Relaxed structures from a DFT study of B on Si's site next to C on Si's site in SiO2 (P3221)

They can include metastable forms, forms that only their symmetry keeps from distorting, and reference structures, such as a clean host or a free molecule. Many lattices were held, and may come from another functional. Learned potentials proposed many of the starting structures, and made any amorphous part.

A supercell with the defect (1 B, 1 C, 48 O and 22 Si atoms, net moment 1 μB), relaxed in r2SCAN:
72
Lattice="0 -8.5203 -5.416 0 8.5203 -5.416 9.8384 0 -5.416" pbc="T T T"
O 8.064 0.646 -13.845
O 8.698 3.152 -13.354
O 6.268 -1.178 -13.24
Si 9.698 -4.297 -12.655
Si 7.199 0.002 -12.653
Si 9.627 4.264 -12.652
O 8.774 -3.111 -12.065
O 6.273 1.137 -11.982
O 8.694 5.39 -11.957
O 3.257 -0.629 -11.49
O 8.202 -0.601 -11.534
O 5.661 3.665 -11.515
Si 8.732 -1.986 -10.901
Si 6.155 2.285 -10.855
Si 3.815 -1.982 -10.822
Si 8.722 6.463 -10.752
B 6.152 -5.838 -10.455
O 7.487 -5.931 -10.195
O 5.269 -1.661 -10.184
O 7.589 2.573 -10.166
O 2.626 2.52 -10.011
O 7.732 -2.477 -9.726
O 5.114 1.771 -9.742
O 2.844 -2.497 -9.632
O 7.701 5.974 -9.605
Si 8.534 -6.49 -9.102
Si 6.315 -2.145 -9.057
Si 8.605 1.994 -9.059
Si 1.376 -2.321 -8.992
Si 3.727 1.989 -8.954
Si 6.232 6.197 -8.966
O 8.005 0.503 -8.604
O 0.825 -3.721 -8.408
O 5.778 -3.452 -8.298
O 3.262 0.568 -8.342
O 5.76 4.806 -8.299
O 3.857 -5.259 -7.995
O 6.455 -0.957 -7.917
C 6.903 0.306 -7.863
O 1.413 -1.22 -7.812
O 8.781 3.036 -7.847
O 3.883 3.063 -7.76
Si 4.771 -4.165 -7.252
Si 2.322 -0.042 -7.177
O 6.361 1.148 -7.203
Si 4.83 4.199 -7.116
O 1.46 -7.323 -6.588
O 3.796 -3.071 -6.588
O 1.34 1.099 -6.601
O 3.899 5.388 -6.531
O 0.704 3.593 -6.082
O 0.784 -4.851 -6.04
O 3.24 -0.604 -5.969
O 8.346 -0.54 -5.868
O 5.735 3.646 -5.911
Si 1.253 -6.253 -5.396
Si 3.767 -2.009 -5.37
Si 1.237 2.214 -5.438
O 0.348 -1.76 -4.831
O 2.685 2.467 -4.779
O 0.371 6.677 -4.757
O 5.238 -1.855 -4.735
O 0.119 -6.785 -4.384
O 0.201 1.687 -4.306
O 5.26 1.906 -4.337
O 2.773 -2.54 -4.214
Si 3.795 2.072 -3.675
Si 1.309 -2.228 -3.615
O 0.743 -3.569 -2.926
O 3.371 0.693 -2.943
O 1.415 -1.042 -2.522
Si 2.381 0.052 -1.832

A supercell with the defect (1 B, 1 C, 48 O and 22 Si atoms, net moment 1 μB), relaxed in HSE06:
72
Lattice="0 -8.5203 -5.416 0 8.5203 -5.416 9.8384 0 -5.416" pbc="T T T"
O 8.072 0.664 -13.829
O 8.7 3.172 -13.367
O 6.28 -1.164 -13.251
Si 9.708 -4.3 -12.657
Si 7.211 0.003 -12.65
Si 9.635 4.265 -12.652
O 8.787 -3.125 -12.053
O 6.289 1.126 -11.963
O 8.711 5.385 -11.945
O 3.264 -0.643 -11.502
O 8.212 -0.617 -11.545
O 5.667 3.65 -11.532
Si 8.731 -1.996 -10.9
Si 6.152 2.281 -10.853
Si 3.812 -1.99 -10.824
Si 8.725 6.459 -10.747
B 6.139 -5.845 -10.46
O 7.466 -5.936 -10.183
O 5.257 -1.668 -10.178
O 7.573 2.579 -10.148
O 2.611 2.516 -9.998
O 5.098 1.776 -9.755
O 7.719 -2.479 -9.738
O 2.833 -2.5 -9.644
O 7.69 5.981 -9.617
Si 8.527 -6.478 -9.101
Si 6.311 -2.141 -9.06
Si 8.6 1.997 -9.058
Si 1.374 -2.317 -8.995
Si 3.723 1.994 -8.955
Si 6.231 6.207 -8.965
O 8.006 0.513 -8.596
O 0.824 -3.711 -8.406
O 5.782 -3.439 -8.288
O 3.267 0.579 -8.333
O 5.768 4.822 -8.288
O 3.864 -5.245 -8.009
O 6.463 -0.95 -7.937
C 6.907 0.304 -7.869
O 8.793 3.037 -7.85
O 1.428 -1.217 -7.82
O 3.892 3.075 -7.774
Si 4.778 -4.164 -7.254
Si 2.331 -0.045 -7.177
O 6.361 1.136 -7.208
Si 4.837 4.2 -7.12
O 1.461 -7.342 -6.568
O 3.805 -3.083 -6.575
O 1.349 1.085 -6.59
O 3.906 5.377 -6.524
O 0.801 -4.863 -6.057
O 0.708 3.576 -6.097
O 3.249 -0.616 -5.978
O 8.34 -0.548 -5.869
O 5.739 3.631 -5.924
Si 1.249 -6.258 -5.394
Si 3.766 -2.014 -5.368
Si 1.232 2.205 -5.439
O 0.337 -1.764 -4.817
O 2.667 2.465 -4.766
O 5.228 -1.851 -4.723
O 0.364 6.683 -4.746
O 0.102 -6.772 -4.394
O 5.24 1.905 -4.351
O 0.184 1.688 -4.319
O 2.764 -2.537 -4.221
Si 3.787 2.079 -3.675
Si 1.308 -2.223 -3.612
O 0.751 -3.557 -2.913
O 3.369 0.711 -2.927
O 1.422 -1.033 -2.531
Si 2.385 0.051 -1.828

A supercell with the defect (1 B, 1 C, 48 O and 22 Si atoms, net moment 1 μB), relaxed in PBEsol:
72
Lattice="0 -8.5203 -5.416 0 8.5203 -5.416 9.8384 0 -5.416" pbc="T T T"
O 8.066 0.622 -13.853
O 8.675 3.136 -13.333
O 6.248 -1.189 -13.221
Si 9.693 -4.292 -12.659
Si 7.188 0.002 -12.649
Si 9.611 4.265 -12.648
O 8.761 -3.093 -12.089
O 6.25 1.153 -12
O 8.673 5.416 -11.988
O 3.259 -0.604 -11.473
O 8.191 -0.58 -11.506
O 5.647 3.684 -11.483
Si 8.734 -1.981 -10.901
Si 3.823 -1.972 -10.819
Si 6.16 2.289 -10.847
Si 8.713 6.502 -10.778
B 6.164 -5.838 -10.462
O 7.505 -5.926 -10.209
O 5.288 -1.646 -10.188
O 7.614 2.577 -10.182
O 2.659 2.528 -10.043
O 0.144 1.733 -9.78
O 7.751 -2.502 -9.713
O 5.148 1.754 -9.704
O 2.862 -2.502 -9.617
O 7.706 5.987 -9.612
Si 8.539 -6.501 -9.1
Si 6.325 -2.155 -9.051
Si 8.611 1.984 -9.053
Si 1.373 -2.324 -9.006
Si 3.732 1.983 -8.955
Si 6.228 6.203 -8.975
O 8.003 0.487 -8.602
O 0.822 -3.737 -8.431
O 3.254 0.551 -8.357
O 5.78 -3.477 -8.307
O 5.755 4.792 -8.328
O 3.84 -5.277 -7.977
O 6.458 -0.975 -7.892
O 1.379 -1.221 -7.815
C 6.924 0.281 -7.827
O 8.766 3.027 -7.828
O 3.863 3.057 -7.747
Si 4.761 -4.168 -7.247
Si 2.298 -0.039 -7.184
O 6.397 1.124 -7.141
Si 4.827 4.202 -7.124
O 1.442 -7.311 -6.612
O 3.777 -3.056 -6.608
O 1.311 1.117 -6.625
O 3.895 5.402 -6.544
O 0.687 3.615 -6.054
O 0.787 -4.827 -6.03
O 3.213 -0.587 -5.956
O 8.339 -0.495 -5.852
O 5.747 3.649 -5.92
Si 1.261 -6.245 -5.402
Si 3.76 -2 -5.373
Si 1.234 2.221 -5.436
O 0.364 -1.752 -4.843
O 5.243 -1.825 -4.752
O 2.699 2.477 -4.8
O 0.39 6.667 -4.803
O 0.222 1.666 -4.283
O 5.277 1.903 -4.332
O 2.788 -2.557 -4.199
Si 3.799 2.064 -3.68
Si 1.31 -2.243 -3.612
O 3.37 0.668 -2.966
O 0.742 -3.601 -2.942
O 1.399 -1.062 -2.501
Si 2.374 0.05 -1.835

A supercell with the defect (1 B, 1 C, 48 O and 22 Si atoms, net moment 1 μB), relaxed in RPBE:
72
Lattice="0 -8.5203 -5.416 0 8.5203 -5.416 9.8384 0 -5.416" pbc="T T T"
O 8.083 0.608 -13.861
O 8.67 3.135 -13.323
O 6.244 -1.191 -13.222
Si 9.673 -4.291 -12.658
Si 7.188 0.006 -12.652
Si 9.617 4.268 -12.65
O 8.735 -3.081 -12.1
O 6.24 1.17 -12.025
O 8.673 5.439 -12.014
O 3.249 -0.589 -11.453
O 8.186 -0.563 -11.49
O 5.652 3.706 -11.465
Si 8.732 -1.977 -10.897
Si 6.165 2.295 -10.852
Si 3.82 -1.969 -10.816
Si 8.729 6.503 -10.779
B 6.174 -5.829 -10.461
O 7.524 -5.921 -10.222
O 5.298 -1.644 -10.198
O 7.63 2.574 -10.193
O 2.679 2.562 -10.07
O 0.171 1.725 -9.765
O 7.761 -2.513 -9.698
O 5.155 1.744 -9.707
O 2.874 -2.518 -9.6
O 7.729 5.971 -9.608
Si 8.553 -6.503 -9.1
Si 1.376 -2.332 -9
Si 6.321 -2.173 -9.049
Si 3.731 1.987 -8.966
Si 8.606 1.971 -9.042
Si 6.239 6.202 -8.986
O 7.984 0.472 -8.588
O 0.81 -3.752 -8.441
O 3.228 0.549 -8.389
O 5.769 -3.513 -8.331
O 5.748 4.787 -8.345
O 3.825 -5.306 -7.946
O 6.436 -1.007 -7.864
O 1.363 -1.229 -7.801
C 6.889 0.269 -7.814
O 8.738 3.018 -7.81
O 3.853 3.049 -7.738
Si 4.751 -4.176 -7.242
Si 2.287 -0.031 -7.191
O 6.348 1.107 -7.131
Si 4.82 4.207 -7.127
O 1.435 -7.291 -6.634
O 3.766 -3.047 -6.616
O 1.292 1.127 -6.63
O 3.873 5.409 -6.557
O 0.771 -4.805 -6.017
O 3.23 -0.559 -5.966
O 0.681 3.63 -6.03
O 5.749 3.673 -5.911
O 8.376 -0.472 -5.837
Si 1.267 -6.23 -5.408
Si 3.775 -1.98 -5.381
Si 1.231 2.224 -5.425
O 0.375 -1.754 -4.849
O 5.274 -1.803 -4.781
O 2.709 2.483 -4.803
O 0.412 6.682 -4.813
O 0.231 1.653 -4.258
O 5.291 1.896 -4.329
O 2.814 -2.536 -4.189
Si 3.804 2.05 -3.677
Si 1.321 -2.246 -3.611
O 3.375 0.637 -2.98
O 0.77 -3.625 -2.95
O 1.376 -1.07 -2.483
Si 2.366 0.048 -1.834
